Relaxed structures: amorphous C44H31B25 at 2.473 g/cm³

A learned potential made each cell by melting and quenching, and DFT then relaxed it at 0 K.

A cell of the glass, at a fixed density (B32C57H40), relaxed in r2SCAN+rVV10:
129
Lattice="8.9589 0 0 0 8.9589 0 0 0 8.9589" pbc="T T T"
B 8.876 1.301 0.011
C 7.469 2.073 0.037
B 2.302 4.308 0.007
B 8.564 5.978 0.05
C 7.443 4.79 0.535
B 4.891 3.378 0.577
B 8.362 7.518 0.715
H 5.247 0.73 0.847
C 1.053 5.035 0.807
H 6.18 8.398 0.794
C 1.964 0.377 0.867
C 3.225 1.267 0.872
C 8.813 4.073 0.854
C 5.501 6.277 0.935
H 4.211 8.341 1.043
C 3.48 3.878 1.079
C 2.609 6.93 1.235
C 4.357 0.404 1.339
C 0.768 1.18 1.294
C 6.934 1.953 1.418
C 6.503 5.416 1.447
B 6.543 7.496 1.44
H 6.825 0.893 1.621
C 5.709 2.743 1.705
B 4.103 6.431 1.697
H 0.005 0.561 1.807
C 3.284 2.519 1.799
C 2.077 8.21 1.819
C 1.537 5.967 1.881
H 7.735 2.234 2.121
C 0.9 2.278 2.13
B 0.581 7.194 2.238
B 8.888 3.42 2.278
B 8.019 7.846 2.318
B 3.579 4.869 2.355
C 4.576 2.252 2.626
H 4.214 7.309 2.611
H 8.046 0.025 2.675
C 4.431 0.737 2.815
C 2.14 2.469 2.767
C 6.479 5.176 2.848
B 6.011 3.644 2.963
C 6.681 7.598 3.023
H 3.391 0.647 3.134
C 1.574 8.294 3.103
B 2.236 5.62 3.229
H 6.877 1.039 3.269
H 5.68 5.754 3.289
H 1.065 0.232 3.418
H 2.3 1.596 3.412
B 3.793 6.378 3.395
H 2.027 3.292 3.476
C 8.476 3.975 3.648
B 8.349 6.777 3.618
C 7.716 5.307 3.713
B 4.455 3.391 3.861
B 3.064 4.34 3.869
H 1.999 7.728 3.905
C 7.13 3.073 3.951
B 4.959 0.032 4.133
C 6.953 1.583 4.185
C 6.108 7.797 4.253
C 1.78 5.04 4.566
B 4.646 7.207 4.634
H 7.776 1.105 4.724
C 0.55 4.156 4.84
C 5.62 1.255 4.935
H 0.128 8.439 4.891
H 2.546 2.088 5.026
H 2.262 7.04 4.96
C 8.555 7.49 4.992
C 4.622 2.357 5.138
H 0.907 3.19 5.177
C 6.729 3.712 5.236
C 7.255 5.126 5.174
C 5.266 3.637 5.293
B 7.109 7.801 5.444
B 3.836 8.518 5.423
H 6.498 5.838 5.501
H 4.765 4.562 5.578
C 1.947 6.2 5.563
H 1.055 1.682 5.672
H 8.355 2.523 5.72
C 3.3 2.071 5.811
H 5.911 0.914 5.93
H 2.819 4.017 5.939
B 0.451 6.556 5.927
B 8.594 4.906 6.004
C 7.511 2.929 6.239
C 4.267 7.191 6.166
H 1.645 8.273 6.23
C 3.289 0.673 6.371
H 8.864 0.799 6.565
C 0.897 1.225 6.642
H 6.99 2.077 6.601
B 3.112 6.288 6.582
C 3.085 3.291 6.7
C 1.914 0.139 6.879
H 0.166 7.15 7.038
C 6.613 7.958 6.961
B 4.469 3.841 7.149
H 1.267 4.102 7.122
B 4.541 0.502 7.239
H 4.7 4.996 7.217
H 7.015 6.973 7.224
C 5.106 7.989 7.167
C 8.063 3.823 7.267
B 0.059 5.929 7.378
H 6.399 5.57 7.503
C 1.913 3.434 7.662
C 1.055 2.163 7.837
C 5.428 1.609 7.873
B 7.439 5.187 7.881
H 0.281 8.284 7.884
C 7.251 8.881 7.859
C 2.916 5.916 8.046
C 5.386 3.061 8.071
C 6.665 1.133 8.19
H 4.893 7.629 8.177
H 1.76 1.641 8.441
B 1.34 5.863 8.435
B 1.994 8.528 8.368
B 8.774 3.082 8.482
B 6.89 3.553 8.454
H 3.804 5.687 8.604
C 8.515 8.741 8.551
C 2.31 7.105 8.749
H 3.392 1.617 8.811
H 5.483 6.257 8.816

A cell of the glass, at a fixed density (B32C56H40), relaxed in r2SCAN+rVV10:
128
Lattice="8.9253 0 0 0 8.9253 0 0 0 8.9253" pbc="T T T"
B 2.742 4.195 0.124
H 4.726 5.779 0.101
H 7.107 6.755 0.068
B 0.658 8.094 0.124
H 3.64 2.124 0.203
C 4.599 0.283 0.29
B 5.409 2.616 0.321
H 6.207 4.774 0.345
C 2.947 6.82 0.276
C 7.14 7.817 0.257
H 3.905 4.474 0.366
H 0.216 6.751 0.388
H 8.228 3.803 0.613
C 4.355 1.526 0.818
B 4.963 7.803 0.928
C 1.493 2.019 0.99
H 7.229 2.363 1.031
C 7.87 1.505 1.129
H 7.309 5.533 1.123
H 6.038 0.835 1.392
C 2.245 3.311 1.411
H 2.972 0.441 1.492
B 0.651 6.987 1.51
C 8.693 3.655 1.563
H 4.837 3.933 1.557
C 0.157 2.221 1.688
B 2.354 6.835 1.739
C 7.123 8.117 1.723
B 1.054 8.531 1.705
C 2.023 0.824 1.808
C 5.468 3.052 1.812
B 1.18 4.337 1.771
C 6.939 0.644 1.927
C 4.457 1.972 2.241
H 5.244 5.467 2.166
C 7.362 5.505 2.189
C 5.832 7.461 2.214
C 1.274 5.752 2.35
B 8.472 7.841 2.455
B 3.2 2.86 2.598
C 7.686 4.11 2.604
H 3.25 6.97 2.604
C 6.028 6.029 2.7
B 8.666 6.196 2.699
H 0.183 8.898 2.662
C 6.39 3.408 2.938
H 5.495 8.024 3.056
C 2.008 1.454 3.217
C 0.598 2.044 3.163
B 5.018 0.959 3.299
C 6.594 0.902 3.378
B 2.3 6.319 3.464
H 8.84 1.366 3.618
C 3.795 3.891 3.767
B 5.342 4.2 3.779
C 8.494 4.193 3.839
B 2.537 0.118 3.855
B 6.675 2.301 3.949
C 8.325 7.128 3.892
C 0.539 3.265 3.981
H 7.288 7.32 4.044
C 4.066 0.102 4.146
C 3.193 5.258 4.227
C 5.759 5.671 4.232
C 1.89 7.7 4.217
H 8.469 0.342 4.377
B 2.955 2.539 4.35
C 7.428 0.531 4.569
B 8.281 5.49 4.685
B 0.483 7.73 4.741
B 4.385 6.031 4.806
H 5.696 7.967 4.933
H 1.413 5.642 4.964
C 4.62 8.02 4.979
C 1.521 3.155 5.119
H 7.163 8.583 5.146
B 3.84 1.378 5.159
B 3.013 4.105 5.248
H 2.406 7.631 5.162
C 6.846 5.779 5.325
C 7.25 1.829 5.367
H 1.448 2.161 5.607
C 0.57 5.527 5.626
H 2.89 0.588 5.921
H 5.692 3.602 5.88
C 4.121 7.061 5.936
H 6.579 4.946 5.976
B 0.77 4.116 6.093
B 8.403 2.429 6.25
H 3.076 7.044 6.223
C 0.356 8.2 6.17
C 4.847 1.757 6.266
H 6.277 0.152 6.393
C 6.229 1.225 6.44
B 7.041 6.935 6.421
B 0.67 6.63 6.619
H 1.072 8.907 6.568
C 5.026 3.179 6.651
C 3.761 4.013 6.669
B 3.475 1.117 6.89
H 4.019 5.026 6.974
C 8.17 7.895 6.98
H 7.875 5.638 7.174
B 8.693 3.697 7.343
H 6.09 7.048 7.255
B 4.773 7.407 7.347
H 1.051 4.008 7.385
C 2.566 2.114 7.631
B 4.448 0.078 7.719
B 0.001 1.955 7.74
C 2.891 3.43 7.713
H 5.77 5.187 7.674
H 2.527 8.344 7.674
B 6.763 1.773 7.775
C 1.555 6.396 7.759
C 5.893 3.148 7.938
C 7.836 4.853 7.919
C 6.418 4.528 8.239
H 1.474 0.582 8.399
C 1.471 1.649 8.447
H 0.066 3.054 8.406
C 2.018 7.691 8.367
C 8.173 8.493 8.362
C 7.871 1.082 8.58
C 2.261 5.606 8.608
H 8.364 5.31 8.747
C 4.411 6.794 8.826
H 6.213 8.232 8.756

A cell of the glass, at a fixed density (B32C57H40), relaxed in r2SCAN+rVV10:
129
Lattice="8.9589 0 0 0 8.9589 0 0 0 8.9589" pbc="T T T"
C 0.008 7.33 0.134
B 7.966 1.402 0.201
H 7.247 5.775 0.17
C 6.594 2.253 0.271
H 3.164 1.808 0.476
H 4.5 6.013 0.502
C 0.987 6.113 0.495
C 0.589 1.686 0.645
H 5.945 7.454 0.56
H 3.989 3.317 0.696
C 5.609 1.187 0.838
B 2.433 6.593 0.923
C 1.145 2.98 1.044
H 6.63 3.06 1.008
H 6.231 5.023 1.117
H 2.546 0.105 1.176
C 3.534 2.482 1.244
B 7.965 7.314 1.261
B 0.465 8.361 1.28
H 6.268 0.505 1.387
C 8.818 0.796 1.481
H 8.523 4.876 1.454
C 6.486 7.216 1.463
C 2.067 8.145 1.472
H 4.414 8.252 1.473
H 0.359 3.5 1.555
B 0.209 5.886 1.81
C 4.65 1.742 1.889
C 6.088 5.799 1.862
C 2.298 2.946 1.999
H 7.768 3.703 2.038
H 5.035 5.891 1.962
H 2.438 3.99 2.187
H 4.238 4.463 2.28
H 5.222 2.434 2.487
B 3.032 7.369 2.477
H 2.975 0.783 2.624
B 8.123 4.687 2.631
C 2.702 5.906 2.594
C 8.859 7.203 2.572
C 4.369 8.212 2.576
B 5.878 7.893 2.729
H 8.151 2.252 2.796
B 1.291 7.951 2.808
C 4.04 0.699 2.851
C 8.569 1.245 2.85
H 1.711 5.54 2.857
H 6.077 3.36 3.066
C 3.779 5.016 3.098
C 6.776 5.358 3.098
H 7.823 0.607 3.282
C 1.989 2.374 3.363
H 4.534 5.709 3.438
B 0.94 1.165 3.741
H 6.287 1.622 3.726
C 6.334 4.109 3.802
C 8.151 7.444 3.841
C 8.92 4.217 3.921
C 6.757 8.06 3.923
B 0.862 3.006 4.14
C 3.965 1.27 4.182
B 6.968 6.461 4.195
C 1.316 8.583 4.224
C 3.196 2.48 4.275
B 3.728 4.065 4.374
H 2.723 6.483 4.44
C 7.559 3.703 4.559
H 2.331 8.378 4.556
C 6.404 1.474 4.8
C 5.269 4.114 4.908
H 4.849 6.627 4.859
C 0.239 7.664 4.863
B 7.749 2.213 4.952
C 6.423 8.915 5.11
B 0.172 5.121 5.177
C 0.31 1.913 5.282
H 2.845 2.471 5.294
B 5.597 5.76 5.431
C 2.372 6.134 5.394
B 3.984 0.47 5.468
B 5.559 2.672 5.536
C 2.805 4.655 5.539
C 0.881 6.405 5.505
H 1.897 4.049 5.603
C 7.636 4.58 5.745
C 7.191 5.95 5.735
H 8.674 8.121 5.675
H 7.232 8.772 5.804
B 1.126 0.636 5.891
C 5.178 8.59 5.901
B 4.575 7.044 6.16
C 2.71 0.654 6.323
B 0.537 2.911 6.456
C 3.052 6.839 6.502
C 8.635 4.141 6.611
H 0.723 6.58 6.565
B 5.101 4.875 6.722
H 7.429 0.81 6.933
C 3.622 4.382 6.871
C 5.176 2.337 7.003
B 5.069 0.792 7.126
B 7.525 6.668 7.137
B 2.71 8.208 7.131
C 3.829 2.932 7.156
C 0.609 8.872 7.245
C 2.776 1.984 7.319
H 7.2 2.773 7.272
B 5.394 8.109 7.463
C 1.471 2.627 7.591
H 1.482 5.41 7.569
B 3.347 5.768 7.61
H 6.345 7.409 7.661
C 8.481 7.83 7.77
B 7.976 0.361 7.876
B 3.402 0.568 7.924
C 6.307 2.961 7.862
C 6.062 4.496 7.888
H 1.464 8.503 7.933
C 8.531 4.626 7.987
B 0.515 1.403 8.149
C 7.28 5.441 8.122
C 0.943 5.017 8.44
B 3.912 7.917 8.463
H 8.302 3.725 8.573
B 4.875 0.288 8.707
C 1.602 3.683 8.736
H 5.395 4.617 8.747
H 2.642 3.917 8.854
C 3.665 6.44 8.935

A cell of the glass, at a fixed density (B32C56H40), relaxed in r2SCAN+rVV10:
128
Lattice="8.9253 0 0 0 8.9253 0 0 0 8.9253" pbc="T T T"
H 1.118 7.669 0.031
H 7.629 7.683 0.1
H 2.802 0.819 0.266
B 0.442 5.556 0.277
C 3.849 1.021 0.44
H 1.38 1.91 0.439
B 6.328 6.034 0.495
C 4.817 6.102 0.513
H 4.469 7.125 0.5
H 8.836 4.275 0.611
H 6.086 8.812 0.611
H 4.265 0.075 0.765
C 3.885 3.494 1.163
B 2.481 4.286 1.24
H 0.735 8.702 1.201
C 6.526 0.193 1.548
B 7.172 1.657 1.491
C 4.129 2.037 1.494
H 5.216 2.008 1.466
H 8.538 1.415 1.607
B 8.414 4.899 1.569
C 6.91 5.132 1.606
H 1.992 0.804 1.729
C 0.317 6.296 1.694
H 8.562 7.126 1.741
H 7.455 8.567 1.685
C 4.385 5.683 1.885
C 2.907 5.79 1.91
C 1.169 0.222 2.097
C 6.152 4.018 2.09
B 1.412 3.462 2.167
C 4.718 4.255 2.218
B 1.804 6.765 2.183
H 7.038 7.177 2.243
H 3.6 8.528 2.466
C 0.105 1.162 2.644
C 6.897 2.904 2.594
H 4.976 7.514 2.578
C 6.654 6.266 2.682
B 5.712 0.164 2.819
B 8.396 3.561 2.847
C 5.173 6.495 2.849
C 3.789 1.641 2.924
C 0.625 2.518 2.936
B 2.09 4.889 2.859
B 0.413 5.325 2.961
C 1.625 8.064 3.031
C 4.201 0.2 3.14
H 2.73 1.782 3.157
H 0.682 7.754 3.477
H 8.295 8.181 3.581
B 6.095 2.025 3.669
C 4.347 3.912 3.679
B 8.2 0.423 3.823
C 4.583 2.483 3.925
C 6.598 0.531 4.019
C 2.892 4.319 4.043
B 7.568 6.089 4
B 8.378 4.682 4.149
C 4.65 6.212 4.202
B 3.117 5.817 4.283
B 0.482 3.214 4.364
B 2.386 8.201 4.425
H 7.544 2.484 4.646
C 5.207 4.843 4.64
C 3.909 8.66 4.593
B 6.791 4.605 4.948
H 1.134 6.416 4.928
C 1.902 3.66 4.976
C 2.164 6.735 4.984
B 6.287 8.063 5.034
C 4.801 7.423 5.067
C 8.835 0.936 5.214
C 7.397 7.005 5.246
C 4.019 2.192 5.283
C 8.471 2.362 5.25
H 1.64 8.488 5.416
B 1.446 0.762 5.51
B 5.938 0.769 5.478
C 4.399 0.791 5.609
B 2.459 2.304 5.594
H 6.634 1.723 5.803
H 1.673 4.391 5.756
C 4.731 4.571 6.006
H 6.951 6.314 6.006
H 2.467 6.68 6.019
B 8.478 7.594 6.206
H 6.436 8.75 6.187
C 7.069 3.872 6.32
C 4.598 3.161 6.356
C 8.565 0.166 6.472
C 8.156 3.01 6.49
C 4.589 7.001 6.454
B 6.069 2.539 6.631
H 0.935 5.942 6.645
B 2.366 1.128 6.881
C 4.718 5.638 6.898
C 3.849 0.504 6.993
H 2.599 5.248 7.029
H 1.983 3.547 7.091
C 0.407 6.741 7.145
H 6.755 4.455 7.182
C 2.468 2.643 7.335
B 1.09 0.221 7.374
C 4.037 7.978 7.4
H 6.322 0.617 7.647
H 8.124 5.116 7.556
C 3.922 2.833 7.687
H 6.668 7.259 7.676
B 8.601 2.561 7.833
B 8.535 0.868 7.864
C 5.981 1.619 7.911
B 2.734 7.143 7.861
C 1.355 7.717 7.889
C 2.779 5.608 8.044
C 4.46 1.46 8.064
C 8.421 6.013 8.065
B 1.219 1.86 8.19
H 4.718 7.99 8.242
C 4.233 5.281 8.293
H 1.4 4.029 8.352
C 7.236 6.819 8.497
H 7.928 3.177 8.704
H 5.522 3.654 8.719
C 4.435 3.823 8.694
H 8.322 0.226 8.836
B 7.267 1.946 8.789
C 1.773 4.89 8.883

A cell of the glass, at a fixed density (B33C57H39), relaxed in r2SCAN+rVV10:
129
Lattice="8.9861 0 0 0 8.9861 0 0 0 8.9861" pbc="T T T"
C 0.472 1.22 0.036
B 2.754 3.317 0.1
H 5.704 4.667 0.128
C 5.928 8.097 0.132
C 7.362 8.646 0.066
H 2.934 7.89 0.332
B 6.349 5.686 0.487
C 2.468 6.904 0.477
B 3.15 1.682 0.837
C 5.734 1.863 0.795
H 6.24 2.823 0.796
C 3.696 5.969 0.768
B 1.479 1.977 1.034
B 8.38 0.529 1.051
H 0.293 5 1.118
B 3.245 4.485 1.212
H 1.7 0.127 1.411
B 6.692 0.778 1.362
C 8.935 7.18 1.396
C 0.472 3.005 1.51
H 7.734 1.444 1.669
C 4.492 2.034 1.738
H 8.49 2.638 1.75
C 1.521 7.09 1.678
B 5.847 7.792 1.671
H 3.826 8.668 1.735
H 8.326 6.38 1.755
C 4.301 3.496 1.932
H 7.023 3.898 1.907
C 6.143 6.24 1.893
H 5.217 4.053 2.046
C 0.63 4.361 1.983
B 4.562 6.539 1.955
C 2.021 4.757 2.235
C 1.341 8.508 2.226
C 8.802 8.483 2.185
C 6.173 0.008 2.692
C 2.084 6.146 2.703
B 4.462 8.209 2.665
H 2.508 2.65 2.892
B 2.989 3.719 2.885
C 7.281 4.237 2.902
B 5.044 1.19 2.983
H 2.344 1.051 3.062
C 8.663 4.755 3.107
H 8.585 5.838 3.09
H 7.973 2.217 3.171
B 6.193 5.702 3.276
C 1.955 0.09 3.438
B 3.475 6.49 3.415
H 1.391 6.071 3.502
B 7.783 8.597 3.489
H 0.951 7.347 3.926
B 3.317 8.526 3.933
C 6.429 4.153 3.982
H 1.211 2.692 4.111
C 3.82 4.172 4.059
C 8.201 2.088 4.217
H 5.474 7.5 4.185
C 5.129 1.768 4.412
H 1.264 4.752 4.447
C 8.498 0.653 4.525
H 2.918 1.88 4.512
B 5.109 3.376 4.509
C 0.222 4.444 4.473
C 3.909 5.476 4.524
C 6.2 6.733 4.465
C 7.509 7.378 4.497
C 1.054 0.403 4.604
H 7.297 2.359 4.732
C 0.324 2.968 4.682
H 6.007 1.233 4.766
H 6.996 4.411 4.846
H 1.495 1.287 5.003
C 0.93 7.105 4.962
B 3.703 1.283 5.144
H 1.615 6.305 5.188
C 8.536 6.694 5.223
C 3.665 8.659 5.396
C 8.599 5.259 5.611
H 4.655 8.347 5.717
C 1.25 8.354 5.661
C 4.705 5.475 5.769
C 5.825 6.271 5.776
C 8.028 0.371 5.987
B 4.806 2.25 5.956
H 2.119 4.055 5.978
C 0.537 2.703 6.137
H 7.713 4.851 6.074
C 7.631 7.831 6.107
H 0.637 1.632 6.294
B 5.274 3.9 6.285
H 2.763 6.308 6.292
H 0.363 5.216 6.413
C 2.558 8.39 6.379
B 2.979 2.042 6.7
C 1.813 3.248 6.657
H 6.369 3.954 6.722
B 0.127 8.465 6.695
C 7.387 1.475 6.791
B 6.619 6.892 6.902
B 8.251 2.756 6.967
B 5.917 1.718 7.053
C 2.723 7.056 7.061
H 3.159 4.612 7.248
B 4.32 4.962 7.198
B 3.867 3.413 7.331
H 5.008 8.657 7.315
C 2.435 0.53 7.439
H 3.705 7.075 7.514
H 7.827 1.37 7.795
H 7.376 0.106 8.09
C 1.557 3.737 8.127
C 1.665 6.711 8.129
C 0.621 7.885 8.124
C 1.128 0.286 8.165
C 8.013 3.633 8.243
B 0.961 5.224 8.168
C 4.963 0.015 8.349
C 8.355 5.013 8.289
C 5.262 1.561 8.411
B 3.838 2.247 8.403
B 7.592 6.301 8.408
C 6.017 6.791 8.365
B 3.494 0.488 8.647
H 7.037 3.39 8.627
B 4.782 5.728 8.582
B 0.379 2.848 8.826
C 8.425 7.512 8.983

A cell of the glass, at a fixed density (B32C56H40), relaxed in r2SCAN+rVV10:
128
Lattice="8.9253 0 0 0 8.9253 0 0 0 8.9253" pbc="T T T"
B 3.328 1.395 0.032
C 4.253 2.629 0.047
B 1.037 3.196 0.05
B 2.766 5.106 0.043
H 6.246 3.667 0.059
C 8.065 6.887 0.105
B 8.842 4.512 0.426
H 6.094 0.596 0.506
B 6.858 2.576 0.485
H 7.229 6.38 0.544
H 0.994 8.431 0.571
C 6.255 8.461 0.577
H 6.255 5.177 0.793
H 8.362 0.757 0.881
H 8.505 7.396 0.972
H 3.453 7.894 1.026
H 4.968 1.001 1.304
C 1.41 2.449 1.336
C 4.262 3.305 1.447
C 3.354 4.536 1.398
H 1.035 6.579 1.445
C 2.581 1.489 1.464
B 1.843 4.001 1.521
C 8.551 0.751 1.945
C 6.083 5.148 1.878
C 6.672 2.685 2.045
C 8.472 4.488 1.986
H 7.411 7.45 1.991
C 3.78 5.751 2.112
C 3.189 8.073 2.064
C 6.619 8.134 2.061
C 2.196 0.229 2.203
C 5.573 3.743 2.177
C 5.06 6.165 2.229
C 0.262 2.098 2.297
C 3.69 2.156 2.341
C 4.82 1.07 2.365
B 0.763 8.729 2.423
C 8.062 3.134 2.538
C 0.96 4.832 2.505
C 1.32 6.338 2.46
H 7.731 6.365 2.471
C 7.408 5.37 2.57
C 2.781 6.693 2.608
C 7.286 0.407 2.724
C 5.469 7.511 2.847
C 4.377 8.594 2.8
C 6.21 1.468 2.903
H 5.26 3.782 3.231
H 2.323 0.485 3.271
C 0.664 7.489 3.335
H 8.546 7.256 3.548
B 1.139 2.035 3.635
B 1.539 3.73 3.569
B 2.924 2.575 3.66
H 2.979 6.698 3.679
H 4.011 8.781 3.806
C 7.874 3.487 4.001
B 7.485 4.943 4.063
B 8.005 0.359 4.201
H 3.317 4.997 4.234
H 0.057 5.65 4.239
H 4.956 5.351 4.445
C 5.758 7.349 4.369
C 6.11 1.644 4.506
C 2.779 4.12 4.547
C 0.381 1.169 4.595
B 0.212 2.986 4.733
B 1.403 7.222 4.735
H 5.075 1.452 4.761
H 3.407 7.877 4.772
H 5.014 7.993 4.807
B 6.785 2.974 4.903
C 3.569 2.949 5.008
H 4.616 3.171 4.966
C 0.825 5.82 5.01
B 7.095 7.884 4.952
C 5.503 6.02 5.111
B 1.401 4.413 5.203
C 6.944 0.687 5.413
C 6.891 5.425 5.418
H 0.755 0.894 5.574
C 2.671 7.78 5.557
H 3.264 2.513 5.941
C 7.612 6.722 5.925
H 6.313 8.82 5.87
H 0.508 7.718 6.024
C 0.158 6.641 6.087
C 0.547 3.444 6.199
C 6.755 3.979 6.167
H 5.056 8.641 6.263
B 2.966 0.232 6.365
C 4.678 6.106 6.395
C 7.619 1.3 6.544
C 3.276 6.719 6.503
H 0.016 4.325 6.572
C 4.467 0.497 6.712
H 4.956 1.462 6.676
B 7.971 2.839 6.691
H 7.207 7.027 6.885
C 5.696 3.762 7.027
B 4.533 4.705 6.973
H 1.485 4.945 7.015
B 2.26 1.433 7.311
B 2.388 5.727 7.323
B 0.735 6.008 7.335
H 0.995 1.424 7.422
B 1.206 2.7 7.364
H 3.442 7.312 7.383
C 7.95 0.481 7.716
C 3.254 4.374 7.665
C 5.344 6.496 7.779
H 6.307 6.022 7.912
H 0.826 8.1 7.861
B 7.188 1.853 8.016
B 2.727 3.008 8.04
H 0.032 0.615 8.087
C 4.093 8.901 8.076
B 2.598 0.056 8.208
B 5.6 2.81 8.224
H 7.871 4.278 8.363
B 8.282 3.104 8.496
B 5.175 7.891 8.546
B 7.437 8.193 8.521
H 4.734 5.996 8.577
C 0.143 5.884 8.669
B 1.662 6.457 8.738
C 1.55 8.01 8.67
